Relaxed structures: I41/a SrZnF4(001) on P41212 MgAs4(101)

3 cells of SrZnF4(001) on 1 of MgAs4(101), with [100] along [010]; the film is strained by +2.8% and −0.5% in the plane and −1.0% along its normal. The learned potential PET-MAD placed the film on the substrate, for up to three pairs of terminations. DFT then relaxed up to 6 Å on each side of the interface, with the rest of the substrate held and the rest of the film rigid, and the same atoms of each slab alone.

The interface (80 As, 84 F, 20 Mg, 21 Sr and 21 Zn atoms), relaxed in r2SCAN+rVV10:
226
Lattice="5.4005 0 0 0 16.7407 0 0 0 60.48" pbc="T T F"
As 5.225 2.978 7.743
Mg 0.984 0.729 8.028
As 3.163 6.896 8.475
As 4.896 15.334 8.529
Mg 1.516 4.723 8.759
As 0.354 9.462 8.943
As 3.266 0.215 9.296
As 5.265 11.658 9.426
As 1.867 12.971 9.868
As 4.599 2.192 9.972
As 4.891 6.103 9.985
As 2.426 8.657 9.985
As 2.619 3.394 10.701
As 0.437 14.798 10.714
As 0.49 7.893 11.294
As 2.222 16.315 11.399
Mg 4.312 10.128 11.62
As 3.618 5.212 11.891
As 2.816 12.314 11.999
Mg 1.041 1.891 12.192
Mg 3.815 14.707 12.863
As 0.124 4.321 13.051
As 0.946 11.466 13.281
Mg 1.634 6.549 13.449
As 4.862 0.358 13.702
As 3.238 8.728 13.703
As 3.061 1.871 14.317
As 5.277 13.215 14.588
As 1.754 14.674 15.04
As 5.04 7.905 15.113
As 2.34 10.503 15.082
As 4.455 3.734 15.154
As 2.577 5.192 15.607
As 0.361 16.536 15.878
As 2.162 1.309 16.493
As 0.538 9.679 16.492
Mg 4.334 11.858 16.745
As 3.646 6.942 16.914
As 2.824 14.087 17.144
Mg 1.066 3.671 17.283
Mg 3.766 16.479 18.023
As 0.124 6.063 18.163
As 0.946 13.208 18.393
Mg 1.634 8.292 18.561
As 4.862 2.1 18.814
As 3.238 10.47 18.814
As 3.061 3.614 19.428
As 5.277 14.957 19.7
As 5.04 9.647 20.225
As 2.34 12.245 20.194
As 1.754 16.416 20.152
As 4.455 5.476 20.266
As 2.577 6.935 20.719
As 0.361 1.537 20.99
As 2.162 3.051 21.604
As 0.538 11.422 21.604
Mg 4.334 13.6 21.857
As 3.646 8.684 22.026
As 2.824 15.829 22.256
Mg 1.066 5.413 22.395
Mg 3.766 1.48 23.135
As 0.124 7.805 23.275
As 0.946 14.95 23.505
Mg 1.634 10.034 23.673
As 4.862 3.843 23.926
As 3.238 12.213 23.926
As 3.061 5.356 24.54
As 5.277 16.699 24.812
As 1.754 1.417 25.264
As 5.04 11.389 25.337
As 2.34 13.987 25.305
As 4.455 7.218 25.378
As 2.577 8.677 25.83
As 0.361 3.28 26.102
As 2.162 4.793 26.716
As 0.538 13.164 26.716
Mg 4.334 15.342 26.969
As 3.646 10.426 27.137
As 2.751 0.816 27.415
Mg 1.124 7.221 27.56
Mg 3.815 3.293 28.067
As 0.124 9.597 28.405
As 0.943 16.601 28.716
Mg 1.661 11.751 28.87
As 4.943 5.609 29.021
As 3.283 13.92 29.041
As 3.205 7.238 29.616
As 5.309 1.923 29.816
As 1.95 3.22 30.116
As 5.046 13.015 30.509
As 2.338 15.617 30.487
As 4.513 9.073 30.575
As 0.702 5.087 31.123
As 2.516 10.393 31.078
As 3.648 2.39 31.69
As 2.232 6.772 31.747
As 0.567 14.75 31.87
As 3.603 12.171 32.264
Mg 4.207 16.61 32.363
Mg 3.942 5.028 32.646
F 5.325 0.752 33.785
F 3.257 15.808 33.84
F 2.835 4.34 34.05
F 4.942 5.961 33.956
F 4.19 9.184 34.071
F 1.261 11.338 34.146
Zn 4.681 11.086 34.195
Sr 1.763 8.903 34.338
Sr 1.906 13.666 34.598
Sr 1.414 2.543 34.69
F 3.933 12.568 35.418
Zn 4.363 16.563 35.358
Zn 3.941 5.424 35.543
F 3.209 1.347 35.72
F 5.103 3.782 35.719
F 0.255 15.209 35.792
F 2.709 6.919 35.873
F 0.143 10.011 36.061
F 2.683 9.77 36.415
F 0.469 1.034 36.513
F 2.943 15.39 36.468
F 2.548 4.212 36.638
F 5.389 6.429 36.639
F 1.15 12.774 36.742
Zn 1.493 10.962 37.378
Zn 1.574 16.395 37.45
Sr 4.26 8.401 37.52
Sr 4.223 2.6 37.65
Zn 1.464 5.602 37.565
Sr 4.36 13.623 37.55
F 3.013 11.764 38.435
F 2.862 0.688 38.471
F 0.242 4.431 38.547
F 0.205 15.611 38.514
F 2.889 6.383 38.551
F 0.33 10.066 38.665
F 0.19 1.695 39.435
F 2.923 3.505 39.43
F 0.19 7.276 39.435
F 2.923 9.085 39.43
F 0.19 12.856 39.435
F 2.923 14.665 39.43
Zn 1.559 2.598 40.447
Sr 4.259 5.388 40.396
Zn 1.559 8.178 40.447
Sr 4.259 10.968 40.396
Zn 1.559 13.758 40.447
Sr 4.259 16.549 40.396
F 2.485 1.212 41.41
F 0.638 3.988 41.409
F 2.485 6.792 41.41
F 0.638 9.568 41.409
F 2.485 12.372 41.41
F 0.638 15.149 41.409
F 5.186 1.212 42.263
F 3.338 3.987 42.265
F 5.186 6.793 42.263
F 3.338 9.567 42.265
F 5.186 12.373 42.263
F 3.338 15.147 42.265
Zn 4.26 2.597 43.227
Zn 4.26 8.177 43.227
Zn 4.26 13.757 43.227
Sr 1.56 5.387 43.277
Sr 1.56 10.967 43.277
Sr 1.56 16.547 43.277
F 2.89 1.695 44.238
F 0.222 3.505 44.243
F 2.89 7.275 44.238
F 0.222 9.085 44.243
F 2.89 12.856 44.238
F 0.222 14.666 44.243
F 0.222 0.715 45.149
F 0.222 6.295 45.149
F 0.222 11.875 45.149
F 2.89 4.485 45.153
F 2.89 10.066 45.153
F 2.89 15.646 45.153
Sr 1.559 2.598 46.114
Sr 1.559 8.178 46.114
Sr 1.559 13.758 46.114
Zn 4.26 5.388 46.165
Zn 4.26 10.968 46.165
Zn 4.26 16.548 46.165
F 3.338 1.198 47.127
F 5.185 4.002 47.128
F 3.338 6.778 47.127
F 5.185 9.582 47.128
F 3.338 12.359 47.127
F 5.185 15.162 47.128
F 0.651 1.228 48.003
F 2.471 3.969 48.003
F 0.651 6.808 48.003
F 2.471 9.549 48.003
F 0.651 12.388 48.003
F 2.471 15.129 48.003
Zn 1.558 5.386 48.932
Zn 1.558 10.966 48.932
Zn 1.558 16.546 48.932
Sr 4.259 2.597 49.019
Sr 4.259 8.177 49.019
Sr 4.259 13.757 49.019
F 2.945 0.7 49.919
F 0.172 4.493 49.921
F 2.945 6.28 49.919
F 0.172 10.073 49.921
F 2.945 11.86 49.919
F 0.172 15.653 49.921
F 0.181 1.648 50.933
F 2.931 3.553 50.928
F 0.181 7.228 50.933
F 2.931 9.133 50.928
F 0.181 12.808 50.933
F 2.931 14.714 50.928
Sr 4.257 5.389 51.821
Sr 4.257 10.969 51.821
Sr 4.257 16.549 51.821
Zn 1.558 2.599 51.925
Zn 1.558 8.18 51.925
Zn 1.558 13.76 51.925
F 2.614 1.282 52.77
F 0.502 3.915 52.769
F 2.614 6.862 52.77
F 0.502 9.495 52.769
F 2.614 12.443 52.77
F 0.502 15.075 52.769

The strained slab of I41/a SrZnF4(001) alone (84 F, 21 Sr and 21 Zn atoms), relaxed in r2SCAN+rVV10:
126
Lattice="5.4005 0 0 0 16.7407 0 0 0 33.6" pbc="T T F"
F 0.107 0.995 7.298
F 2.97 4.387 7.296
F 0.108 6.575 7.298
F 2.969 9.971 7.296
F 0.105 12.158 7.298
F 2.97 15.549 7.295
Sr 1.537 2.692 8.217
Zn 4.237 5.482 8.175
Sr 1.538 8.274 8.217
Zn 4.237 11.063 8.176
Sr 1.537 13.854 8.217
Zn 4.237 16.642 8.177
F 3.306 1.313 9.146
F 5.177 4.079 9.149
F 3.306 6.892 9.145
F 5.175 9.66 9.147
F 3.304 12.472 9.148
F 5.176 15.24 9.149
F 0.664 1.347 10.126
F 2.417 4.046 10.121
F 0.664 6.929 10.125
F 2.418 9.626 10.121
F 0.663 12.508 10.125
F 2.418 15.206 10.121
Zn 1.536 5.482 11.041
Zn 1.536 11.063 11.041
Zn 1.535 16.642 11.042
Sr 4.235 2.692 11.076
Sr 4.235 8.271 11.077
Sr 4.234 13.851 11.077
F 2.92 0.802 12.033
F 0.157 4.577 12.033
F 2.921 6.382 12.032
F 0.155 10.158 12.032
F 2.92 11.962 12.033
F 0.156 15.737 12.034
F 0.168 1.785 12.97
F 2.901 3.595 12.966
F 0.168 7.366 12.97
F 2.901 9.175 12.966
F 0.168 12.946 12.97
F 2.901 14.755 12.966
Sr 4.237 5.478 13.931
Sr 4.237 11.058 13.931
Sr 4.237 16.639 13.931
Zn 1.537 2.688 13.982
Zn 1.537 8.268 13.982
Zn 1.537 13.848 13.982
F 2.463 1.302 14.945
F 0.616 4.078 14.944
F 2.463 6.882 14.945
F 0.616 9.659 14.944
F 2.463 12.462 14.945
F 0.616 15.239 14.944
F 5.163 1.302 15.798
F 3.316 4.077 15.8
F 5.163 6.883 15.798
F 3.316 9.657 15.8
F 5.163 12.463 15.798
F 3.316 15.237 15.8
Zn 4.238 2.687 16.762
Sr 1.538 5.477 16.812
Zn 4.238 8.267 16.762
Sr 1.538 11.057 16.812
Zn 4.238 13.847 16.762
Sr 1.538 16.637 16.812
F 2.868 1.785 17.773
F 0.2 3.595 17.778
F 2.868 7.365 17.773
F 0.2 9.175 17.778
F 2.868 12.946 17.773
F 0.2 14.756 17.778
F 0.2 0.804 18.684
F 2.868 4.575 18.688
F 0.2 6.385 18.684
F 2.868 10.156 18.688
F 0.2 11.965 18.684
F 2.868 15.736 18.688
Sr 1.537 2.688 19.649
Sr 1.537 8.268 19.649
Sr 1.537 13.848 19.649
Zn 4.238 5.478 19.7
Zn 4.238 11.058 19.7
Zn 4.238 16.638 19.7
F 3.316 1.288 20.662
F 5.163 4.092 20.663
F 3.316 6.868 20.662
F 5.163 9.672 20.663
F 3.316 12.449 20.662
F 5.163 15.252 20.663
F 0.629 1.318 21.538
F 2.449 4.059 21.538
F 0.629 6.898 21.538
F 2.449 9.639 21.538
F 0.629 12.478 21.538
F 2.449 15.219 21.538
Zn 1.536 5.476 22.467
Zn 1.536 11.056 22.467
Zn 1.536 16.636 22.467
Sr 4.237 2.687 22.555
Sr 4.237 8.267 22.555
Sr 4.237 13.847 22.555
F 2.923 0.79 23.455
F 0.15 4.583 23.456
F 2.923 6.37 23.455
F 0.15 10.163 23.456
F 2.923 11.95 23.455
F 0.15 15.743 23.456
F 0.159 1.738 24.468
F 2.909 3.643 24.463
F 0.159 7.318 24.468
F 2.909 9.223 24.463
F 0.159 12.898 24.468
F 2.909 14.804 24.463
Sr 4.235 5.479 25.356
Sr 4.235 11.059 25.356
Sr 4.235 16.639 25.356
Zn 1.536 2.689 25.46
Zn 1.536 8.27 25.46
Zn 1.536 13.85 25.46
F 2.592 1.372 26.305
F 0.479 4.005 26.305
F 2.592 6.952 26.305
F 0.479 9.585 26.305
F 2.592 12.533 26.305
F 0.479 15.165 26.305

The interface (80 As, 84 F, 20 Mg, 21 Sr and 21 Zn atoms), relaxed in r2SCAN+rVV10:
226
Lattice="5.4005 0 0 0 16.7407 0 0 0 60.48" pbc="T T F"
As 3.872 11.186 7.515
As 1.795 9.969 8.108
Mg 3.457 13.554 8.374
As 3.459 7.028 8.463
As 4.967 15.616 8.576
As 3.13 0.375 9.189
Mg 1.839 5.092 9.169
As 0.054 11.122 9.46
As 4.634 2.116 9.949
As 2.585 8.676 10.028
As 1.461 13.088 10.004
As 5.028 6.156 10.081
As 2.719 3.311 10.742
As 0.229 14.995 10.832
As 0.662 7.936 11.353
As 2.185 16.362 11.361
Mg 4.372 10.046 11.72
As 3.651 5.218 11.909
As 2.756 12.34 11.947
Mg 0.918 1.871 12.123
Mg 3.713 14.766 12.931
As 0.124 4.321 13.083
As 0.946 11.466 13.313
Mg 1.634 6.549 13.481
As 4.862 0.358 13.734
As 3.238 8.728 13.734
As 3.061 1.871 14.348
As 5.277 13.215 14.62
As 5.04 7.905 15.145
As 2.34 10.503 15.114
As 1.754 14.674 15.072
As 4.455 3.734 15.186
As 2.577 5.192 15.638
As 0.361 16.536 15.91
As 2.162 1.309 16.524
As 0.538 9.679 16.524
Mg 4.334 11.858 16.777
As 3.646 6.942 16.945
As 2.824 14.087 17.176
Mg 1.066 3.671 17.315
Mg 3.766 16.479 18.055
As 0.124 6.063 18.195
As 0.946 13.208 18.424
Mg 1.634 8.292 18.593
As 4.862 2.1 18.846
As 3.238 10.47 18.846
As 3.061 3.614 19.46
As 5.277 14.957 19.732
As 2.34 12.245 20.225
As 1.754 16.416 20.184
As 4.455 5.476 20.298
As 5.04 9.647 20.256
As 2.577 6.935 20.75
As 0.361 1.537 21.022
As 2.162 3.051 21.636
As 0.538 11.422 21.636
Mg 4.334 13.6 21.889
As 3.646 8.684 22.057
As 2.824 15.829 22.287
Mg 1.066 5.413 22.427
Mg 3.766 1.48 23.167
As 0.124 7.805 23.306
As 0.946 14.95 23.536
Mg 1.634 10.034 23.705
As 4.862 3.843 23.958
As 3.238 12.213 23.958
As 3.061 5.356 24.572
As 5.277 16.699 24.843
As 1.754 1.417 25.296
As 2.34 13.987 25.337
As 4.455 7.218 25.41
As 5.04 11.389 25.368
As 2.577 8.677 25.862
As 0.361 3.28 26.134
As 2.162 4.793 26.748
As 0.538 13.164 26.748
Mg 4.334 15.342 27.001
As 3.646 10.426 27.169
As 2.83 0.819 27.399
Mg 0.967 7.119 27.502
Mg 3.578 3.21 28.462
As 0.086 9.561 28.521
Mg 1.724 11.863 28.692
As 0.986 16.66 28.695
As 4.829 5.557 29.103
As 3.365 13.995 29.167
As 2.849 6.92 29.545
As 5.372 1.74 29.94
As 4.162 8.779 30.411
As 5.358 13.278 30.371
As 2.521 15.828 30.489
As 1.877 3.071 30.652
As 2.709 10.713 30.908
As 0.397 4.873 31.278
As 2.148 6.54 31.795
As 0.771 14.877 31.947
Mg 4.842 0.487 32.172
As 4.632 11.893 32.242
As 0.994 10.229 32.494
Mg 5.296 7.743 32.622
F 3.375 0.242 33.28
F 0.478 0.961 33.795
F 3.689 3.141 33.915
F 4.145 8.597 34.006
F 0.374 6.548 34.107
Zn 0.142 13.101 34.297
Sr 2.175 4.762 34.63
Sr 2.061 15.946 34.837
Zn 4.734 2.009 34.995
Sr 2.724 10.515 34.964
F 1.983 12.97 34.95
F 5.314 14.765 35.367
Zn 4.997 7.594 35.598
F 4.749 11.723 35.595
F 0.441 3.451 35.724
F 0.926 8.985 35.947
F 3.707 0.758 36.047
F 3.691 6.178 35.972
F 1.075 0.706 36.577
F 3.084 3.439 36.669
F 1.042 6.377 36.679
F 3.613 8.781 36.684
F 2.836 14.854 36.86
F 1.943 11.322 37.061
Zn 2.279 1.902 37.541
Zn 2.326 13.143 37.542
Zn 2.308 7.572 37.59
Sr 4.934 4.706 37.691
Sr 5.14 10.454 37.713
Sr 4.903 15.914 37.66
F 0.832 13.943 38.485
F 0.917 2.851 38.587
F 3.81 12.387 38.553
F 3.585 1.067 38.7
F 3.627 6.653 38.656
F 0.996 8.5 38.661
F 0.939 0.109 39.563
F 3.672 3.88 39.559
F 0.939 5.689 39.563
F 3.672 9.46 39.559
F 0.939 11.269 39.563
F 3.672 15.04 39.559
Sr 5.008 1.996 40.524
Sr 5.008 7.577 40.524
Sr 5.008 13.157 40.524
Zn 2.308 4.787 40.575
Zn 2.308 10.367 40.575
Zn 2.308 15.947 40.575
F 3.234 0.593 41.538
F 1.387 3.396 41.537
F 3.234 6.173 41.538
F 1.387 8.976 41.537
F 3.234 11.753 41.538
F 1.387 14.557 41.537
F 0.534 0.592 42.391
F 4.087 3.398 42.393
F 0.534 6.172 42.391
F 4.087 8.978 42.393
F 0.534 11.752 42.391
F 4.087 14.558 42.393
Sr 2.309 1.998 43.405
Zn 5.009 4.788 43.355
Sr 2.309 7.578 43.405
Zn 5.009 10.368 43.355
Sr 2.309 13.158 43.405
Zn 5.009 15.948 43.355
F 3.639 0.109 44.366
F 0.971 3.879 44.371
F 3.639 5.689 44.366
F 0.971 9.459 44.371
F 3.639 11.27 44.366
F 0.971 15.04 44.371
F 0.971 1.09 45.277
F 3.639 2.899 45.281
F 0.971 6.67 45.277
F 3.639 8.479 45.281
F 0.971 12.25 45.277
F 3.639 14.059 45.281
Sr 2.308 4.787 46.242
Sr 2.308 10.367 46.242
Sr 2.308 15.947 46.242
Zn 5.009 1.997 46.294
Zn 5.009 7.577 46.294
Zn 5.009 13.157 46.294
F 4.087 0.606 47.255
F 0.534 3.383 47.257
F 4.087 6.186 47.255
F 0.534 8.963 47.257
F 4.087 11.766 47.255
F 0.534 14.543 47.257
F 1.4 0.577 48.131
F 3.22 3.416 48.131
F 1.4 6.157 48.131
F 3.22 8.996 48.131
F 1.4 11.737 48.131
F 3.22 14.576 48.131
Zn 2.307 1.999 49.06
Sr 5.008 4.787 49.148
Zn 2.307 7.579 49.06
Sr 5.008 10.368 49.148
Zn 2.307 13.159 49.06
Sr 5.008 15.948 49.148
F 3.694 1.104 50.048
F 0.921 2.892 50.05
F 3.694 6.684 50.048
F 0.921 8.472 50.05
F 3.694 12.265 50.048
F 0.921 14.052 50.05
F 0.93 0.156 51.062
F 3.68 3.831 51.057
F 0.93 5.737 51.062
F 3.68 9.411 51.057
F 0.93 11.317 51.062
F 3.68 14.992 51.057
Sr 5.006 1.996 51.95
Sr 5.006 7.576 51.95
Sr 5.006 13.156 51.95
Zn 2.307 4.785 52.053
Zn 2.307 10.365 52.053
Zn 2.307 15.945 52.053
F 3.363 0.522 52.898
F 1.25 3.47 52.898
F 3.363 6.102 52.898
F 1.25 9.05 52.898
F 3.363 11.682 52.898
F 1.25 14.63 52.898

The interface (80 As, 84 F, 20 Mg, 21 Sr and 21 Zn atoms), relaxed in r2SCAN+rVV10:
226
Lattice="5.4005 0 0 0 16.7407 0 0 0 60.48" pbc="T T F"
As 2.727 11.037 6.981
Mg 4.22 9.069 7.703
As 1.197 9.936 8.439
Mg 3.658 12.963 8.546
As 3.239 6.933 8.877
As 4.88 15.348 8.85
As 3.118 0.174 9.471
As 5.343 11.444 9.865
As 5.087 6.097 10.246
As 2.398 8.735 10.278
As 4.491 1.956 10.41
As 1.705 12.967 10.375
As 2.69 3.366 10.79
As 0.285 14.821 11.07
As 0.562 7.895 11.624
As 2.109 16.323 11.63
Mg 4.353 10.052 11.926
As 3.65 5.179 12.06
Mg 1.023 1.908 12.428
As 2.854 12.335 12.394
Mg 3.733 14.776 13.176
As 0.124 4.321 13.327
As 0.946 11.466 13.557
Mg 1.634 6.549 13.726
As 4.862 0.358 13.979
As 3.238 8.728 13.979
As 3.061 1.871 14.593
As 5.277 13.215 14.864
As 1.754 14.674 15.317
As 4.455 3.734 15.431
As 5.04 7.905 15.389
As 2.34 10.503 15.358
As 2.577 5.192 15.883
As 0.361 16.536 16.155
As 2.162 1.309 16.769
As 0.538 9.679 16.769
Mg 4.334 11.858 17.022
As 3.646 6.942 17.19
As 2.824 14.087 17.42
Mg 1.066 3.671 17.559
Mg 3.766 16.479 18.3
As 0.124 6.063 18.439
As 0.946 13.208 18.669
Mg 1.634 8.292 18.837
As 4.862 2.1 19.09
As 3.238 10.47 19.091
As 3.061 3.614 19.705
As 5.277 14.957 19.976
As 1.754 16.416 20.429
As 4.455 5.476 20.543
As 5.04 9.647 20.501
As 2.34 12.245 20.47
As 2.577 6.935 20.995
As 0.361 1.537 21.266
As 2.162 3.051 21.881
As 0.538 11.422 21.88
Mg 4.334 13.6 22.134
As 3.646 8.684 22.302
As 2.824 15.829 22.532
Mg 1.066 5.413 22.671
Mg 3.766 1.48 23.412
As 0.124 7.805 23.551
As 0.946 14.95 23.781
Mg 1.634 10.034 23.949
As 4.862 3.843 24.202
As 3.238 12.213 24.202
As 3.061 5.356 24.816
As 5.277 16.699 25.088
As 1.754 1.417 25.54
As 5.04 11.389 25.613
As 2.34 13.987 25.582
As 4.455 7.218 25.654
As 2.577 8.677 26.107
As 0.361 3.28 26.378
As 2.162 4.793 26.992
As 0.538 13.164 26.992
Mg 4.334 15.342 27.245
As 3.646 10.426 27.414
As 2.866 0.866 27.621
Mg 1.04 7.123 27.847
Mg 3.765 3.255 28.523
As 0.081 9.507 28.713
As 1.001 16.67 28.806
Mg 1.632 11.722 29.099
As 3.183 13.926 29.198
As 4.822 5.525 29.444
As 3.007 7.037 30.072
As 5.32 1.499 30.387
As 1.544 3.115 30.381
As 5.084 13.228 30.517
As 2.391 15.766 30.573
As 4.389 8.936 30.817
As 2.54 10.381 31.357
As 0.324 4.846 31.619
As 0.367 15.157 31.803
As 2.114 6.386 32.215
As 3.754 12.234 32.315
Mg 0.738 8.599 32.998
Mg 1.907 13.836 33.479
As 0.091 11.597 33.872
F 4.875 7.667 34.25
F 3.571 14.415 34.28
F 4.513 1.427 34.523
F 1.746 3.512 34.491
F 1.777 8.786 34.64
F 1.13 14.906 34.884
Sr 3.154 5.265 35.199
Zn 0.421 2.476 35.361
Sr 2.909 10.747 35.49
Zn 5.234 13.422 35.469
Sr 3.125 16.437 35.493
Zn 0.386 8.075 35.961
F 4.941 4.005 36.226
F 1.362 1.141 36.408
F 1.434 6.523 36.361
F 1.387 12.32 36.546
F 4.636 9.461 36.627
F 4.646 14.8 36.718
F 4.207 6.83 37.092
F 3.972 12.21 37.24
F 4.04 1.112 37.306
F 2.34 4.01 37.283
F 1.901 9.243 37.264
F 2.198 15.216 37.421
Zn 3.076 2.492 38.212
Zn 3.146 8.05 38.22
Zn 3.111 13.717 38.174
Sr 0.423 5.207 38.256
Sr 0.391 10.957 38.342
Sr 0.361 16.42 38.311
F 1.705 1.619 39.221
F 4.474 3.395 39.213
F 1.762 7.127 39.182
F 4.434 8.988 39.27
F 1.805 12.756 39.273
F 4.424 14.549 39.345
F 4.467 0.611 40.161
F 1.734 4.382 40.166
F 4.467 6.192 40.161
F 1.734 9.963 40.166
F 4.467 11.772 40.161
F 1.734 15.543 40.166
Sr 0.403 2.495 41.127
Sr 0.403 8.075 41.127
Sr 0.403 13.655 41.127
Zn 3.103 5.285 41.178
Zn 3.103 10.865 41.178
Zn 3.103 16.445 41.178
F 2.182 1.095 42.14
F 4.029 3.899 42.141
F 2.182 6.675 42.14
F 4.029 9.479 42.141
F 2.182 12.255 42.14
F 4.029 15.059 42.141
F 4.882 1.094 42.996
F 1.329 3.9 42.994
F 4.882 6.674 42.996
F 1.329 9.48 42.994
F 4.882 12.254 42.996
F 1.329 15.06 42.994
Sr 3.104 2.494 44.008
Zn 0.404 5.284 43.958
Sr 3.104 8.074 44.008
Zn 0.404 10.864 43.958
Sr 3.104 13.654 44.008
Zn 0.404 16.444 43.958
F 1.766 0.612 44.974
F 4.434 4.382 44.969
F 1.766 6.192 44.974
F 4.434 9.962 44.969
F 1.766 11.773 44.974
F 4.434 15.543 44.969
F 4.434 1.592 45.884
F 1.766 3.401 45.88
F 4.434 7.173 45.884
F 1.766 8.982 45.88
F 4.434 12.753 45.884
F 1.766 14.562 45.88
Sr 3.103 5.285 46.845
Sr 3.103 10.865 46.845
Sr 3.103 16.445 46.845
Zn 0.403 2.495 46.896
Zn 0.403 8.075 46.896
Zn 0.403 13.655 46.896
F 1.329 1.109 47.859
F 4.882 3.885 47.858
F 1.329 6.689 47.859
F 4.882 9.465 47.858
F 1.329 12.269 47.859
F 4.882 15.046 47.858
F 4.015 1.075 48.734
F 2.195 3.915 48.734
F 4.015 6.656 48.734
F 2.195 9.495 48.734
F 4.015 12.236 48.734
F 2.195 15.075 48.734
Zn 3.102 2.493 49.663
Zn 3.102 8.073 49.663
Zn 3.102 13.653 49.663
Sr 0.402 5.284 49.75
Sr 0.402 10.864 49.75
Sr 0.402 16.444 49.75
F 1.716 1.6 50.652
F 4.489 3.387 50.651
F 1.716 7.18 50.652
F 4.489 8.967 50.651
F 1.716 12.76 50.652
F 4.489 14.548 50.651
F 4.475 0.66 51.659
F 1.725 4.335 51.665
F 4.475 6.24 51.659
F 1.725 9.915 51.665
F 4.475 11.82 51.659
F 1.725 15.495 51.665
Sr 0.4 2.495 52.552
Sr 0.4 8.076 52.552
Sr 0.4 13.656 52.552
Zn 3.102 5.287 52.656
Zn 3.102 10.867 52.656
Zn 3.102 16.447 52.656
F 2.045 1.022 53.501
F 4.158 3.969 53.501
F 2.045 6.602 53.501
F 4.158 9.549 53.501
F 2.045 12.182 53.501
F 4.158 15.13 53.501
